Relaxed structures from a DFT study of one N2 molecule in amorphous silicon oxycarbide with 9% C and no H (modelled as Si42C10O64)

They can include metastable forms, forms that only their symmetry keeps from distorting, and reference structures, such as a clean host or a free molecule. Many lattices were held, and may come from another functional. Learned potentials proposed many of the starting structures, and made any amorphous part.

A cell of the film with one added N2 (10 C, 2 N, 64 O and 42 Si atoms), relaxed in r2SCAN+rVV10:
118
Lattice="11.7218 -0.2661 -0.0354 -0.2665 11.6506 -0.3247 -0.0356 -0.3248 11.7668" pbc="T T T"
N 4.564 10.152 -0.187
Si 9.349 10.248 -0.111
O 9.819 6.553 0.36
O 7.285 6.336 0.944
Si 1.511 8.664 0.965
Si 8.954 3.244 1.129
O 10.145 2.139 1.201
O 1.444 10.213 1.399
Si 6.436 1.592 1.51
O 2.937 8.046 1.515
O 9.259 10.097 1.506
Si 1.713 0.152 1.553
Si 8.806 6.284 1.629
O 0.253 7.956 1.7
O 7.585 2.669 1.752
O 6.95 0.173 2.077
O 0.374 0.859 2.114
O 2.914 0.837 2.326
Si 11.151 1.818 2.404
O 5.156 2.038 2.382
C 9.213 4.606 2.431
O 0.105 3.542 2.811
C 9.25 7.554 2.901
Si 8.685 9.424 2.878
Si 11.127 7.443 3.028
O 7.05 9.681 2.999
Si 3.32 8.027 3.095
Si 6.261 11.105 3.148
Si 4.156 1.125 3.281
O 4.637 11.338 3.255
Si 10.882 4.463 3.417
O 11.546 5.934 3.532
O 10.148 1.368 3.587
O 4.799 8.446 3.613
O 2.958 6.593 3.75
O 2.43 9.158 3.761
O 6.852 7.05 3.906
O 9.238 10.294 4.144
Si 8.487 4.006 4.181
O -0.13 8.802 4.158
O 1.127 11.226 4.285
O 7.629 2.635 4.357
Si 8.381 6.859 4.445
O 3.723 1.988 4.594
Si 1.179 9.631 4.592
Si 5.719 7.803 4.785
O 7.017 0.163 4.853
C 10.176 3.771 4.997
Si 10.452 1.985 5.065
O 0.299 1.88 5.344
O 2.83 4.532 5.261
Si 3.124 6.129 5.308
O 5.338 3.935 5.352
Si 7.59 1.503 5.54
C 8.017 5.295 5.49
O 8.994 7.94 5.475
Si 3.848 3.291 5.56
Si 9.396 10.919 5.638
Si 0.76 0.414 5.825
C 4.856 6.629 5.894
O 6.543 8.742 5.878
O 10.976 10.877 5.99
Si 6.097 5.195 6.09
C 9.275 1.07 6.165
O 1.446 9.463 6.167
O 2.056 6.93 6.279
Si 9.565 4.55 6.574
Si 8.027 8.592 6.588
O 6.674 2.097 6.75
O 8.597 10.081 6.802
O 1.726 0.608 7.086
O 3.535 2.886 7.099
Si 2.026 8.341 7.146
O 10.86 5.262 7.366
O 3.597 8.655 7.513
Si 4.592 7.376 7.59
O 8.224 7.486 7.774
Si 9.683 1.658 7.87
C 6.256 4.879 7.931
Si 7.036 3.157 7.953
C 8.893 3.383 7.964
O 1.343 4.091 8.036
O 11.319 1.581 8.065
Si 2.683 3.245 8.442
O 3.775 6.23 8.431
Si 0.976 1.021 8.46
O 5.943 7.566 8.487
O 1.119 8.42 8.477
Si 0.146 5.018 8.618
Si 7.204 6.452 8.552
O 0.431 11.331 9.002
O 9.074 0.767 9.095
Si 4.758 5.154 9.145
O 2.066 1.958 9.207
O 6.463 2.405 9.285
O 1.006 6.1 9.447
O 3.768 3.913 9.461
Si 9.203 4.056 9.709
O 10.839 4.186 9.737
Si 0.621 7.619 9.79
O 10.726 7.365 9.906
C 8.184 5.779 10.014
O 5.389 5.881 10.496
Si 9.458 1.004 10.678
Si 9.385 7.031 10.748
O 11.082 0.947 10.811
Si 6.861 2.502 10.842
Si 0.291 -0.114 10.877
C 8.707 2.724 11.012
O 1.365 8.136 11.132
O 8.729 8.514 11.055
O 10.877 10.052 11.165
Si 6.772 5.424 11.258
N 5.417 9.187 11.389
O 8.875 -0.342 11.457
O 6.34 3.879 11.514
O 1.649 0.113 11.724
O 6.181 1.267 11.661

A cell of the film with one added N2 (10 C, 2 N, 64 O and 42 Si atoms), relaxed in r2SCAN+rVV10:
118
Lattice="11.7218 -0.2661 -0.0354 -0.2665 11.6506 -0.3247 -0.0356 -0.3248 11.7668" pbc="T T T"
N 4.338 10.482 -0.199
Si 9.349 10.252 -0.121
O 9.816 6.559 0.351
O 7.283 6.338 0.934
Si 1.508 8.664 0.958
Si 8.94 3.25 1.122
O 10.121 2.134 1.196
O 1.415 10.21 1.402
Si 6.425 1.597 1.496
O 2.942 8.064 1.505
O 9.265 10.1 1.496
Si 1.699 0.149 1.555
Si 8.804 6.288 1.62
O 7.563 2.688 1.741
O 0.259 7.938 1.691
O 6.95 0.184 2.067
O 0.355 0.858 2.099
O 2.891 0.833 2.341
Si 11.136 1.817 2.394
O 5.135 2.035 2.356
C 9.209 4.61 2.423
O 0.093 3.541 2.798
C 9.251 7.557 2.892
Si 8.688 9.429 2.87
Si 11.129 7.439 3.019
O 7.054 9.688 2.986
Si 3.325 8.041 3.086
Si 6.262 11.111 3.136
O 4.638 11.344 3.249
Si 4.149 1.125 3.273
Si 10.877 4.463 3.409
O 11.543 5.932 3.529
O 10.138 1.369 3.583
O 4.804 8.456 3.605
O 2.96 6.605 3.738
O 2.436 9.17 3.757
O 6.853 7.056 3.897
O -0.127 8.803 4.143
O 9.241 10.298 4.137
Si 8.484 4.011 4.174
O 7.626 2.638 4.348
O 1.119 11.23 4.277
Si 8.382 6.864 4.436
O 3.728 1.995 4.586
Si 1.178 9.635 4.582
O 7.02 0.166 4.842
Si 5.721 7.81 4.777
C 10.173 3.773 4.989
Si 10.448 1.988 5.059
O 2.831 4.54 5.246
O 0.296 1.883 5.336
O 5.339 3.943 5.341
Si 3.125 6.138 5.295
Si 7.589 1.506 5.531
Si 3.849 3.299 5.548
C 8.016 5.3 5.482
O 8.995 7.946 5.465
Si 9.395 10.924 5.632
Si 0.757 0.418 5.819
C 4.856 6.637 5.884
O 6.545 8.747 5.87
O 10.974 10.883 5.988
Si 6.096 5.202 6.081
C 9.273 1.074 6.159
O 1.439 9.467 6.158
O 2.056 6.936 6.267
Si 9.565 4.554 6.565
Si 8.029 8.595 6.58
O 6.671 2.102 6.739
O 8.597 10.084 6.796
O 1.726 0.614 7.077
O 3.535 2.897 7.088
Si 2.025 8.347 7.136
O 10.858 5.268 7.358
O 3.595 8.663 7.5
Si 4.593 7.386 7.581
O 8.229 7.488 7.764
Si 9.683 1.663 7.864
Si 7.035 3.162 7.942
C 6.255 4.884 7.921
C 8.891 3.388 7.955
O 1.343 4.099 8.027
O 11.32 1.587 8.059
Si 2.683 3.256 8.432
O 3.775 6.241 8.422
Si 0.978 1.029 8.453
Si 7.206 6.455 8.54
O 5.948 7.568 8.472
O 1.12 8.424 8.469
Si 0.144 5.025 8.611
O 0.437 11.34 8.997
O 9.079 0.773 9.091
Si 4.758 5.165 9.135
O 2.07 1.966 9.197
O 6.463 2.406 9.271
O 1.002 6.106 9.442
O 3.768 3.923 9.451
Si 9.202 4.062 9.7
O 10.838 4.191 9.729
Si 0.619 7.626 9.782
O 10.724 7.374 9.899
C 8.183 5.784 10.004
O 5.39 5.893 10.487
Si 9.46 1.011 10.675
Si 9.382 7.037 10.739
N 4.784 9.734 10.659
O 11.085 0.953 10.81
Si 6.86 2.506 10.829
Si 0.293 -0.11 10.871
C 8.705 2.731 11.004
O 8.72 8.519 11.047
O 1.363 8.145 11.124
O 10.875 10.053 11.149
Si 6.771 5.428 11.246
O 8.875 -0.337 11.45
O 6.334 3.884 11.495
O 6.181 1.27 11.645
O 1.65 0.108 11.723

A cell of the film with one added N2 (10 C, 2 N, 64 O and 42 Si atoms), relaxed in r2SCAN+rVV10:
118
Lattice="11.7218 -0.2661 -0.0354 -0.2665 11.6506 -0.3247 -0.0356 -0.3248 11.7668" pbc="T T T"
Si 9.366 10.246 -0.1
O 9.839 6.555 0.373
N 1.811 5.159 0.511
N 2.269 4.147 0.572
O 7.305 6.342 0.955
Si 1.533 8.662 0.977
Si 8.991 3.234 1.135
O 10.219 2.171 1.193
O 1.481 10.217 1.397
Si 6.467 1.567 1.519
O 2.964 8.051 1.526
O 9.27 10.093 1.516
Si 1.741 0.158 1.558
Si 8.826 6.283 1.641
O 0.271 7.974 1.724
O 7.653 2.603 1.766
O 6.942 0.128 2.068
O 0.413 0.866 2.141
O 2.956 0.841 2.312
Si 11.19 1.828 2.417
O 5.203 2.035 2.405
C 9.229 4.602 2.439
O 0.138 3.55 2.847
C 9.266 7.552 2.916
Si 8.7 9.42 2.892
Si 11.143 7.447 3.047
O 7.067 9.669 3.026
Si 3.338 8.028 3.107
Si 6.268 11.09 3.158
Si 4.183 1.128 3.289
O 4.646 11.336 3.279
Si 10.898 4.466 3.435
O 11.562 5.936 3.545
O 10.161 1.38 3.581
O 4.811 8.454 3.638
O 2.982 6.59 3.758
O 2.433 9.149 3.769
O 6.863 7.05 3.921
Si 8.501 4.006 4.19
O -0.121 8.799 4.188
O 9.259 10.294 4.152
O 1.142 11.223 4.294
O 7.639 2.638 4.371
Si 8.393 6.859 4.458
O 3.733 1.995 4.594
Si 1.192 9.629 4.609
Si 5.733 7.805 4.804
O 7.035 0.163 4.852
C 10.188 3.77 5.008
Si 10.462 1.983 5.067
O 0.31 1.876 5.345
O 2.844 4.535 5.274
Si 3.141 6.131 5.32
O 5.352 3.934 5.362
Si 7.603 1.5 5.548
C 8.031 5.294 5.501
O 9.005 7.941 5.487
Si 3.861 3.292 5.566
Si 9.413 10.917 5.647
Si 0.775 0.414 5.831
C 4.872 6.628 5.91
O 6.556 8.742 5.899
O 10.992 10.877 6.002
Si 6.112 5.194 6.1
C 9.289 1.068 6.168
O 1.47 9.469 6.183
O 2.073 6.934 6.288
Si 9.577 4.548 6.583
Si 8.042 8.592 6.603
O 6.69 2.091 6.764
O 8.615 10.08 6.813
O 1.741 0.612 7.091
O 3.548 2.88 7.104
Si 2.044 8.343 7.161
O 10.873 5.26 7.374
O 3.615 8.652 7.53
Si 4.609 7.373 7.608
O 8.241 7.485 7.789
Si 9.697 1.655 7.874
C 6.273 4.876 7.94
Si 7.052 3.154 7.964
C 8.908 3.38 7.974
O 1.359 4.087 8.041
O 11.333 1.576 8.072
Si 2.697 3.24 8.447
O 3.792 6.224 8.446
Si 0.99 1.017 8.467
O 5.96 7.558 8.508
O 1.135 8.422 8.491
Si 0.162 5.016 8.622
Si 7.222 6.447 8.565
O 0.451 11.324 9.007
O 9.085 0.762 9.097
O 2.078 1.955 9.216
Si 4.776 5.146 9.153
O 6.476 2.416 9.303
O 1.023 6.1 9.445
O 3.784 3.905 9.466
Si 9.223 4.051 9.718
O 10.859 4.183 9.745
Si 0.637 7.615 9.801
O 10.742 7.362 9.915
C 8.202 5.773 10.027
O 5.408 5.859 10.511
Si 9.474 0.998 10.678
O 11.097 0.94 10.804
Si 9.402 7.029 10.76
Si 0.308 -0.119 10.882
Si 6.881 2.499 10.86
C 8.728 2.718 11.02
O 1.377 8.129 11.146
O 8.742 8.512 11.064
O 10.894 10.049 11.177
Si 6.793 5.415 11.275
O 8.895 -0.341 11.47
O 6.372 3.871 11.554
O 1.662 0.118 11.729
O 6.199 1.264 11.673

A cell of the film with one added N2 (10 C, 2 N, 64 O and 42 Si atoms), relaxed in r2SCAN+rVV10:
118
Lattice="11.7218 -0.2661 -0.0354 -0.2665 11.6506 -0.3247 -0.0356 -0.3248 11.7668" pbc="T T T"
Si 9.384 10.297 -0.104
O 9.857 6.607 0.369
N 2.486 3.738 0.731
N 3.205 4.56 0.94
O 7.323 6.393 0.952
Si 1.549 8.718 0.974
Si 9.014 3.287 1.132
O 10.248 2.232 1.186
O 1.485 10.27 1.403
Si 6.49 1.617 1.515
O 2.979 8.106 1.519
O 9.292 10.145 1.512
Si 1.761 0.211 1.554
Si 8.844 6.335 1.637
O 0.294 8.011 1.716
O 7.678 2.65 1.763
O 6.963 0.178 2.064
O 0.44 0.929 2.137
O 2.985 0.885 2.302
Si 11.219 1.893 2.411
O 5.225 2.085 2.402
C 9.249 4.655 2.438
O 0.164 3.614 2.844
C 9.286 7.605 2.911
Si 8.723 9.472 2.888
Si 11.163 7.5 3.042
O 7.089 9.719 3.022
Si 3.359 8.078 3.099
Si 6.291 11.14 3.155
Si 4.206 1.176 3.285
O 4.669 11.385 3.277
Si 10.919 4.523 3.436
O 10.188 1.441 3.573
O -0.145 6.261 3.591
O 4.834 8.5 3.627
O 2.997 6.642 3.752
O 2.461 9.202 3.766
O 6.886 7.099 3.916
O 9.281 10.347 4.146
Si 8.523 4.058 4.189
O -0.099 8.862 4.171
O 1.17 11.278 4.292
O 7.661 2.69 4.367
Si 8.415 6.91 4.454
O 3.753 2.045 4.587
Si 1.217 9.683 4.602
O 7.058 0.216 4.847
Si 5.754 7.854 4.796
C 10.21 3.823 5.008
Si 10.486 2.037 5.062
O 0.333 1.929 5.342
O 2.864 4.584 5.263
Si 3.16 6.181 5.311
O 5.373 3.983 5.358
Si 7.625 1.552 5.543
C 8.052 5.346 5.499
O 9.028 7.992 5.484
Si 3.881 3.342 5.56
Si 9.435 10.969 5.642
Si 0.798 0.466 5.828
C 4.891 6.678 5.902
O 6.577 8.791 5.891
O 11.015 10.928 5.995
Si 6.132 5.244 6.095
C 9.313 1.12 6.162
O 1.486 9.515 6.176
O 2.091 6.98 6.282
Si 9.6 4.6 6.583
Si 8.063 8.643 6.597
O 6.711 2.14 6.76
O 8.635 10.132 6.807
O 1.763 0.662 7.088
O 3.565 2.933 7.098
Si 2.062 8.389 7.154
O 10.895 5.312 7.378
O 3.631 8.699 7.524
Si 4.627 7.421 7.601
O 8.259 7.537 7.785
Si 9.719 1.707 7.87
C 6.293 4.926 7.935
Si 7.073 3.205 7.96
C 8.929 3.431 7.97
O 1.379 4.141 8.042
O 11.354 1.627 8.068
Si 2.716 3.291 8.443
O 3.81 6.272 8.438
Si 1.011 1.067 8.464
O 5.977 7.608 8.501
O 1.152 8.463 8.484
Si 0.182 5.067 8.628
Si 7.24 6.498 8.56
O 0.471 11.372 9.002
O 9.106 0.814 9.092
Si 4.796 5.196 9.148
O 2.099 2.005 9.212
O 6.497 2.465 9.298
O 3.805 3.953 9.462
O 1.04 6.146 9.463
Si 9.24 4.101 9.716
O 10.876 4.231 9.746
Si 0.654 7.666 9.8
O 10.759 7.415 9.912
C 8.219 5.824 10.023
O 5.427 5.91 10.505
Si 9.495 1.05 10.673
O 11.119 0.989 10.8
Si 9.419 7.08 10.756
Si 0.328 -0.071 10.877
Si 6.901 2.55 10.855
C 8.747 2.768 11.017
O 1.394 8.186 11.142
O 8.759 8.564 11.061
O 10.912 10.099 11.171
Si 6.809 5.466 11.272
O 8.915 -0.289 11.467
O 6.391 3.921 11.549
O 1.684 0.158 11.723
O 6.218 1.316 11.67

A cell of the film with one added N2 (10 C, 2 N, 64 O and 42 Si atoms), relaxed in r2SCAN+rVV10:
118
Lattice="11.7218 -0.2661 -0.0354 -0.2665 11.6506 -0.3247 -0.0356 -0.3248 11.7668" pbc="T T T"
N 4.617 10.094 -0.107
Si 9.352 10.2 -0.087
O 1.69 0.386 -0.017
O 9.819 6.505 0.384
O 7.285 6.282 0.968
Si 1.511 8.613 0.99
O 10.12 2.078 1.235
Si 8.946 3.2 1.155
O 1.44 10.161 1.426
Si 6.431 1.553 1.535
O 2.937 7.997 1.541
O 9.263 10.049 1.53
Si 1.709 0.1 1.579
Si 8.807 6.235 1.653
O 0.253 7.903 1.723
O 7.563 2.65 1.773
O 6.963 0.145 2.111
O 0.366 0.807 2.129
O 2.904 0.784 2.362
Si 11.142 1.763 2.427
O 5.143 1.989 2.397
C 9.216 4.559 2.456
O 0.097 3.489 2.827
C 9.251 7.506 2.925
Si 8.687 9.377 2.903
O 7.053 9.638 3.019
Si 11.128 7.392 3.052
Si 3.321 7.98 3.121
Si 6.267 11.063 3.173
Si 4.153 1.076 3.305
O 4.642 11.293 3.275
Si 10.882 4.413 3.439
O 10.151 1.311 3.619
O 11.548 5.883 3.555
O 4.801 8.397 3.636
O 2.958 6.546 3.776
O 2.433 9.112 3.787
O 6.854 7.002 3.929
Si 8.489 3.957 4.205
O -0.128 8.751 4.181
O 9.238 10.245 4.17
O 1.125 11.177 4.311
O 7.633 2.583 4.378
Si 8.383 6.811 4.469
O 3.726 1.94 4.62
Si 1.18 9.582 4.616
Si 5.721 7.755 4.809
O 7.019 0.114 4.883
C 10.179 3.721 5.021
Si 10.455 1.936 5.093
O 2.832 4.484 5.286
Si 3.125 6.081 5.333
O 0.304 1.833 5.373
O 5.34 3.887 5.375
C 8.019 5.246 5.514
O 8.995 7.892 5.499
Si 7.594 1.455 5.566
Si 3.851 3.243 5.585
Si 9.397 10.872 5.664
Si 0.762 0.365 5.852
C 4.858 6.581 5.918
O 6.544 8.695 5.902
O 10.977 10.829 6.017
Si 6.098 5.147 6.114
C 9.278 1.023 6.193
O 1.445 9.414 6.191
O 2.058 6.882 6.305
Si 9.568 4.502 6.598
Si 8.028 8.544 6.611
O 6.676 2.053 6.772
O 8.598 10.032 6.828
O 1.729 0.558 7.112
O 3.537 2.838 7.124
Si 2.027 8.293 7.171
O 10.862 5.214 7.39
O 3.598 8.608 7.536
Si 4.593 7.33 7.613
O 8.226 7.438 7.797
Si 9.686 1.611 7.898
Si 7.039 3.109 7.977
C 8.895 3.336 7.989
C 6.257 4.831 7.956
O 11.323 1.535 8.092
O 1.345 4.043 8.061
Si 0.979 0.974 8.486
Si 2.685 3.198 8.467
O 3.776 6.183 8.454
O 5.945 7.519 8.51
O 1.122 8.373 8.503
Si 0.148 4.971 8.643
Si 7.205 6.405 8.576
O 0.431 11.285 9.029
O 9.081 0.721 9.124
O 2.07 1.91 9.232
Si 4.759 5.108 9.17
O 6.467 2.35 9.305
O 3.769 3.867 9.486
O 1.008 6.053 9.471
Si 9.204 4.01 9.733
O 10.84 4.141 9.762
Si 0.622 7.571 9.814
O 10.728 7.317 9.93
C 8.185 5.733 10.038
O 5.39 5.839 10.52
Si 9.462 0.958 10.708
O 11.087 0.903 10.845
Si 9.386 6.984 10.773
Si 0.294 -0.16 10.905
Si 6.862 2.453 10.863
C 8.708 2.679 11.038
O 8.731 8.467 11.079
O 1.366 8.087 11.157
O 10.88 10.004 11.189
Si 6.771 5.377 11.279
O 8.877 -0.391 11.482
O 6.335 3.832 11.523
N 5.446 9.101 11.454
O 6.186 1.218 11.684
